Relaxed surfaces of Ba16OsHfW6O40 (P1)

Miller indices refer to the conventional cell with roughly a = 9.4 Å, b = 9.4 Å, c = 11.5 Å, alpha = 90.1°, beta = 90.1°, gamma = 75.3°. A slab's termination, or an adsorbate's site, needn't be the most stable one. Unless it was free, the lattice is the bulk crystal's, which may come from another functional.

A (001) slab (16 Ba, 1 Hf, 40 O, 1 Os and 6 W atoms), relaxed in r2SCAN with the first 28 atoms held:
64
Lattice="9.4113 0 0 -2.3761 9.129 0 0 0 26.5846" pbc="T T F"
Os -0.368 7.684 11.113
W 5.478 3.097 11.173
Ba 2.691 5.35 11.295
Ba 8.389 0.801 11.37
O 0.541 3.464 11.446
O 1.903 0.297 11.638
O 4.017 7.875 11.604
O 3.781 2.715 11.723
O 5.549 4.884 11.704
O 7.348 7.333 11.671
O 6.381 2.498 12.697
O 0.347 7.147 12.705
Ba 4.712 0.134 12.93
Ba 8.128 4.648 12.908
Ba 1.69 2.445 13.715
Ba 5.196 6.96 13.718
O 9.358 0.19 13.914
O 3.439 4.745 13.934
O 6.747 0.431 14.848
O 0.834 5.017 14.833
O 8.447 2.6 14.854
O 2.539 7.171 14.866
O 3.456 1.12 15.119
O 7.001 5.646 15.141
Ba 5.472 3.137 15.228
Ba -0.434 7.712 15.27
W 8.438 0.836 15.412
W 2.524 5.411 15.413
Ba 6.789 1.983 8.102
Ba 1.078 6.636 8.05
O 4.659 0.058 8.151
O -0.992 4.669 8.288
O 0.004 2.07 9.014
O 1.584 4.246 9.105
O 3.43 6.49 9.053
O 5.26 8.82 9.057
Ba 2.889 1.585 9.353
O 5.057 3.525 9.37
Ba 6.151 6.153 9.391
O -0.887 8.082 9.395
W -0.101 3.747 9.639
Hf 3.45 8.375 9.643
O 5.731 1.261 10.496
O 7.519 3.41 10.452
O -0.173 5.891 10.536
O 1.41 8.006 10.545
O 2.719 3.48 16.144
O 6.277 8.039 16.138
O 0.995 1.146 16.154
O 4.513 5.712 16.157
W 2.845 1.536 16.93
W 6.365 6.086 16.937
Ba -0.154 3.838 17.101
Ba 3.374 8.4 17.11
O 7.986 1.235 17.215
O 2.086 5.804 17.222
O 4.534 1.967 17.496
O 6.416 4.363 17.53
O -1.361 6.519 17.521
O 0.533 8.935 17.515
O 1.903 2.292 18.375
O 5.421 6.865 18.371
Ba 3.851 4.391 18.455
Ba -2.039 8.952 18.46

A (001) slab (16 Ba, 1 Hf, 40 O, 1 Os and 6 W atoms), relaxed in r2SCAN with the first 28 atoms held:
64
Lattice="9.4113 0 0 -2.3761 9.129 0 0 0 26.5658" pbc="T T F"
W 2.86 1.517 11.117
W 6.395 6.045 11.124
Ba -0.075 3.787 11.333
O 7.887 1.321 11.397
O 1.974 5.887 11.403
Ba 3.43 8.368 11.369
O 4.557 1.977 11.657
O 6.437 4.317 11.707
O -1.325 6.51 11.693
O 0.512 8.906 11.666
O 1.999 2.23 12.607
O 5.515 6.786 12.575
Ba -2.219 9.037 12.841
Ba 3.707 4.539 12.87
Ba 6.625 2.159 13.65
Ba 0.849 6.791 13.636
O 2.47 9.093 13.83
O -0.907 4.543 13.962
O 0.036 1.995 14.801
O 1.617 4.233 14.829
O 3.461 6.442 14.77
O 5.364 8.803 14.787
Ba 2.974 1.496 15.071
O 4.971 3.606 15.104
Ba 6.316 6.088 15.134
O -0.958 8.16 15.129
W -0.054 3.689 15.371
Hf 3.548 8.33 15.35
Ba 1.53 2.546 8.078
Ba 5.055 7.104 8.101
O 0.024 0.123 8.153
O 3.524 4.677 8.155
O 6.769 0.438 9.027
O 8.43 2.576 9.037
O 0.867 5.018 9.025
O 2.555 7.14 9.055
O 3.356 1.205 9.309
O 6.883 5.734 9.321
Ba 5.542 3.065 9.422
Ba -0.351 7.639 9.433
W 8.458 0.827 9.599
W 2.559 5.389 9.603
O 0.946 1.245 10.392
O 2.647 3.515 10.391
O 4.474 5.757 10.4
O 6.211 8.07 10.383
O 7.488 3.474 16.128
O 5.702 1.271 16.161
O -0.257 5.924 16.183
O 1.389 8.047 16.206
W 5.531 3.084 16.899
Os -0.337 7.674 16.854
Ba 2.779 5.325 17.007
Ba 8.429 0.734 17.067
O 0.459 3.569 17.187
O 1.92 0.266 17.412
O 5.566 4.861 17.439
O 7.381 7.348 17.438
O 3.903 7.957 17.368
O 3.849 2.714 17.481
O 6.508 2.439 18.394
Ba 7.985 4.775 18.419
O 0.444 7.06 18.403
Ba 4.626 0.238 18.451

A (110) slab (32 Ba, 2 Hf, 80 O, 2 Os and 12 W atoms), relaxed in r2SCAN with the first 64 atoms held:
128
Lattice="11.5253 0 0 0.0116 11.5507 0 0 0 31.8909" pbc="T T F"
O 3.038 6.828 12.396
O 8.654 6.986 12.456
O 4.293 4.476 12.765
Ba 11.5 6.753 12.783
W 0.032 10.795 12.794
W 5.792 10.797 12.772
O 1.555 4.448 12.879
O 7.168 4.417 12.878
O 10.199 4.434 12.943
Ba 5.845 6.678 12.947
Ba 2.933 9.099 13.924
Ba 8.649 9.103 13.946
O 0.082 9.298 13.92
O 5.822 9.319 13.905
O 1.514 0.003 14.108
O 7.254 0.01 14.138
O 4.383 11.549 14.056
O 10.184 11.546 14.109
Ba 5.811 2.519 14.237
O 8.694 2.225 14.297
O 2.939 2.257 14.294
Ba 11.501 2.49 14.252
W 2.9 0.768 15.413
W 8.644 0.775 15.449
Ba 8.63 4.784 15.355
O 1.361 7.025 15.407
O 4.422 7.11 15.419
O 10.258 7.058 15.425
Ba 2.953 4.722 15.51
O 7.22 7.091 15.496
O 0.051 4.781 15.783
O 5.843 4.755 15.804
O 2.96 10.507 16.13
O 8.71 10.529 16.175
O 1.539 1.318 16.497
O 4.3 1.309 16.476
O 10.045 1.345 16.504
O 7.301 1.36 16.536
W 5.761 6.561 16.531
Ba 5.789 10.616 16.496
Ba 0.027 10.658 16.479
Os 0.045 6.501 16.555
O 0.057 8.095 17.447
O 5.838 8.087 17.609
O 1.379 5.885 17.736
O 10.266 5.869 17.749
Ba 2.947 8.32 17.73
Ba 8.607 8.298 17.68
O 4.472 5.833 17.821
O 2.882 3.484 17.931
O 7.287 5.813 17.92
Ba 5.707 3.304 17.999
O 8.742 3.616 18.032
Ba 0.069 3.291 18.051
Ba 2.894 1.025 19.136
O 10.192 10.225 19.129
Ba 8.651 0.99 19.157
Hf 2.936 5.006 19.247
W 8.587 5.027 19.228
O 4.424 10.24 19.157
O 7.18 10.246 19.181
O 1.413 10.258 19.165
O 0.04 1.059 19.498
O 5.813 1.053 19.514
O 10.131 7.169 8.016
O 1.492 7.142 8.137
O 4.464 7.149 8.089
O 7.114 7.177 8.114
O 5.794 4.866 8.33
Ba 8.72 4.883 8.286
Ba 2.838 4.953 8.257
O 0.104 4.788 8.389
W 11.507 6.613 9.005
Os 5.79 6.562 9.111
Ba 2.756 8.38 10.209
O 4.402 5.723 10.286
O 7.152 5.78 10.291
O 10.145 5.753 10.32
O 0.044 7.932 10.3
O 5.735 7.894 10.295
Ba 8.78 8.382 10.273
O 8.666 3.344 10.449
O 1.581 5.741 10.457
O 2.935 3.476 10.606
Ba 5.835 3.447 10.697
Ba 11.502 3.453 10.654
O 4.416 10.236 11.715
O 10.176 10.241 11.746
W 2.858 5.033 11.773
Hf 8.709 5.015 11.785
O 1.461 10.244 11.764
O 7.224 10.261 11.754
Ba 2.907 0.982 11.945
Ba 8.666 1.012 11.925
O 0.069 1.069 12.042
O 5.816 1.082 12.03
O 8.761 6.874 19.849
O 2.866 7.03 19.907
Ba 0.057 6.753 20.124
Ba 5.729 6.782 20.075
O 1.29 4.465 20.197
O 10.069 4.533 20.161
O 4.507 4.445 20.261
O 7.287 4.467 20.294
W 0.022 10.832 20.258
W 5.787 10.836 20.272
Ba 8.668 9.274 21.341
O 0.01 9.201 21.353
O 5.796 9.204 21.367
Ba 2.9 9.269 21.359
O 8.65 2.131 21.536
O 10.154 11.498 21.503
O 2.873 2.099 21.568
O 1.37 11.491 21.573
O 4.429 11.505 21.555
O 7.17 11.491 21.562
Ba 0.058 2.67 21.754
Ba 5.7 2.651 21.778
W 2.877 0.882 22.945
W 8.647 0.901 22.897
O 8.693 10.64 23.546
O 2.906 10.636 23.578
O 7.241 1.471 23.843
O 10.08 1.475 23.806
Ba 5.794 10.831 23.764
Ba 11.517 10.831 23.759
O 1.463 1.472 23.864
O 4.302 1.47 23.854

A (111) slab (32 Ba, 2 Hf, 80 O, 2 Os and 12 W atoms), relaxed in r2SCAN with the first 54 atoms held:
128
Lattice="11.5253 0 0 -5.7332 13.7383 0 0 0 27.6141" pbc="T T F"
W -2.891 11.12 11.43
Hf 2.983 11.092 11.435
O 5.837 0.925 11.599
O 0.093 0.83 11.73
O 8.741 3.665 11.801
Ba 2.862 0.969 11.905
O 2.965 3.659 11.851
Ba 8.728 0.96 11.958
O -2.794 7.434 12.05
O 2.961 7.405 12.035
O 1.435 10.017 12.032
O -1.44 10.128 11.97
Ba 0.078 7.685 12.144
Ba 5.768 7.653 12.141
O -4.178 10.042 12.05
O 4.466 9.996 12.097
Ba 0.044 3.559 12.168
Ba 5.807 3.603 12.177
W 2.911 5.563 12.216
W 8.692 5.576 12.182
O -2.695 12.304 12.936
O 2.921 12.404 13.073
Ba 5.767 12.031 13.22
Ba 0.111 11.879 13.318
O -1.433 5.455 13.368
O 1.568 5.464 13.447
O 4.312 5.469 13.412
O 7.331 5.451 13.391
O 1.435 1.791 14.222
O 4.447 1.801 14.168
O 7.194 1.81 14.215
O 10.204 1.799 14.199
Ba 2.896 8.982 14.312
Ba -2.78 8.845 14.409
O 0.11 8.714 14.674
O 5.843 8.746 14.67
W 0.032 1.682 15.423
W 5.792 1.695 15.405
Ba 2.918 3.731 15.447
Ba 8.686 3.772 15.449
Ba -2.801 13.383 15.452
Ba 2.916 13.374 15.472
O -4.372 10.835 15.572
O -1.311 10.901 15.628
O 4.525 10.854 15.605
O -5.651 13.552 15.557
O 0.089 13.577 15.555
Ba -0.026 6.303 15.731
O 1.487 10.842 15.682
O 0.08 3.591 15.782
O 5.832 3.605 15.772
Ba 5.862 6.264 15.767
O 8.675 6.492 15.771
O 3.009 6.548 15.928
O -1.341 5.841 7.963
O 1.472 5.84 8.029
O 4.414 5.788 7.994
O 7.222 5.811 8.018
O 0.078 12.814 8.409
Ba 3.009 12.845 8.388
Ba -2.888 12.924 8.406
O 5.918 12.76 8.461
Ba 2.883 3.795 9.111
Ba 8.714 3.788 9.089
W 0.034 5.745 9.105
W 5.802 5.707 9.118
O 7.163 1.145 9.327
O 4.481 1.163 9.343
Ba -2.841 7.597 9.332
Ba 2.943 7.62 9.333
O 1.521 1.14 9.444
O 10.142 1.224 9.363
O 0.06 3.929 9.391
O 5.847 3.885 9.416
O 2.958 10.492 9.417
O 0.069 7.715 9.52
O 5.828 7.689 9.517
Ba 5.757 10.367 9.622
O -2.747 10.527 9.608
Ba 0.109 10.345 9.667
Os 5.821 0.14 9.95
W -0.004 0.238 9.951
O -1.247 12.627 10.621
O 1.422 12.628 10.612
O 4.485 12.57 10.648
O -1.403 5.721 10.654
O 1.535 5.673 10.725
O 4.386 5.68 10.694
O 7.311 5.693 10.697
O -4.147 12.462 10.721
Os 5.844 9.772 16.246
W 0.041 9.812 16.264
O 4.387 1.579 16.85
O 1.475 1.547 16.905
O 7.221 1.553 16.916
O 10.183 1.552 16.887
O 4.542 8.598 16.907
O 7.165 8.62 16.903
O 1.472 8.477 17.012
O -1.301 8.565 16.955
Hf -2.805 6.977 17.74
W 2.884 7.021 17.727
O 5.842 10.624 17.917
Ba 2.881 10.632 18.006
O 2.932 3.371 18.147
Ba -2.768 10.618 18.076
O 0.086 10.565 18.052
O -2.799 13.324 18.077
O 2.957 13.309 18.112
O 8.696 3.343 18.156
O 7.057 6.049 18.239
O 4.34 6.088 18.227
O -1.195 6.03 18.292
O 1.55 6.017 18.313
Ba 0.05 13.441 18.283
Ba 5.838 13.469 18.303
W 8.661 1.544 18.503
W 2.907 1.573 18.482
Ba -0.022 3.591 18.541
Ba 5.832 3.59 18.524
O 3.057 8.298 19.118
Ba -0.03 8.015 19.292
O -2.925 8.398 19.262
Ba 5.902 7.916 19.361
O 1.529 1.487 19.619
O 4.335 1.481 19.565
O 7.279 1.48 19.63
O 10.084 1.471 19.596

A (11-1) slab (32 Ba, 2 Hf, 80 O, 2 Os and 12 W atoms), relaxed in r2SCAN with the first 54 atoms held:
128
Lattice="11.5253 0 0 5.7563 13.7563 0 0 0 27.6884" pbc="T T F"
O 5.851 2.045 11.714
O 11.591 2.054 11.691
O 8.654 13.065 11.737
Ba 2.893 1.895 11.841
Ba 8.702 1.88 11.825
O 14.563 12.899 11.772
O 7.319 6.442 11.945
O 10.081 6.423 11.932
O 4.3 6.469 11.937
O 13.082 6.498 11.955
O 8.663 9.039 11.976
O 14.523 9.205 11.99
Ba 11.488 8.925 12.131
Ba 11.5 13.045 12.138
Ba 5.85 8.942 12.182
W 14.367 11.039 12.23
Hf 8.716 11.032 12.258
Ba 5.845 13.072 12.316
O 2.953 4.301 12.943
O 8.729 4.258 12.917
Ba 5.796 4.574 13.128
Ba 11.558 4.548 13.165
O 15.818 11.122 13.357
O 7.168 11.134 13.483
O 10.199 11.184 13.529
O 13.081 11.161 13.468
O 7.13 0.94 14.196
O 1.463 1.043 14.235
O 4.502 0.978 14.193
O 10.191 1.018 14.159
Ba 8.675 7.626 14.322
Ba 14.432 7.607 14.358
O 5.821 7.851 14.608
O 11.594 7.854 14.624
O 5.826 2.945 15.33
Os 5.814 1.122 15.445
W 11.53 1.159 15.392
Ba 2.85 3.242 15.416
Ba 8.716 3.287 15.446
Ba 8.63 12.785 15.366
O 11.607 3.026 15.471
Ba 14.478 12.817 15.53
O 4.436 5.646 15.59
O 7.182 5.693 15.602
O 10.193 5.674 15.605
O 12.949 5.692 15.622
Ba 5.811 10.275 15.654
Ba 11.501 10.259 15.682
O 11.576 13.014 15.728
O 14.464 10.085 15.844
O 5.843 13.004 15.759
O 8.694 10.06 15.864
W 5.78 6.731 16.197
W 11.546 6.741 16.216
O 10.156 10.697 7.901
O 4.495 10.608 7.957
O 7.132 10.628 7.971
O 13.025 10.706 8.037
Ba 2.926 3.64 8.386
Ba 8.678 3.629 8.365
O 5.831 3.809 8.446
O 11.597 3.803 8.434
W 11.512 10.804 9.049
Os 5.808 10.825 9.137
O 5.794 12.613 9.119
Ba 14.295 12.826 9.082
Ba 8.783 12.881 9.14
O 11.585 12.64 9.285
O 1.479 1.63 9.369
O 4.39 1.62 9.384
O 7.239 1.627 9.38
O 10.153 1.591 9.354
Ba 8.698 8.903 9.418
Ba 14.415 8.928 9.372
O 2.942 6.08 9.548
O 8.702 6.063 9.541
O 11.617 8.843 9.489
O 5.816 8.863 9.457
Ba 5.794 6.157 9.607
Ba 11.565 6.151 9.591
W 5.807 2.601 9.928
W 11.556 2.582 9.9
O 7.136 10.889 10.521
O 16.016 10.873 10.529
O 10.102 4.031 10.612
O 4.363 4.064 10.647
O 7.299 4.059 10.643
O 10.212 10.853 10.596
O 13.065 4.089 10.655
O 13.103 10.937 10.705
W 2.909 5.401 11.384
W 8.688 5.373 11.368
O 7.135 1.311 16.738
O 4.501 1.295 16.756
O 10.193 1.295 16.804
O 1.468 1.327 16.912
O 4.382 8.028 16.86
O 7.187 8.078 16.923
O 10.191 8.053 16.908
O 12.991 8.063 16.906
W 14.422 9.508 17.632
W 8.655 9.548 17.665
O 2.954 3.225 18.043
O 8.64 3.437 17.989
Ba 2.901 5.943 17.955
Ba 8.658 5.975 17.982
O 5.784 6.051 17.999
O 11.586 6.052 18.013
O 14.307 13.153 18.037
O 8.778 13.259 18.027
O 7.248 10.529 18.193
O 10.104 10.487 18.187
O 13.007 10.459 18.202
O 15.865 10.46 18.17
Ba 11.524 3.137 18.351
Ba 5.798 3.186 18.429
W 2.843 1.268 18.471
Hf 8.686 1.347 18.52
Ba 5.638 13.062 18.55
Ba 11.654 13.061 18.687
O 8.684 8.337 19.125
O 14.478 8.283 19.098
Ba 5.774 8.51 19.176
Ba 11.546 8.501 19.19
O 4.296 1.369 19.514
O 10.264 1.344 19.615
O 7.051 1.4 19.568
O 1.545 1.265 19.661
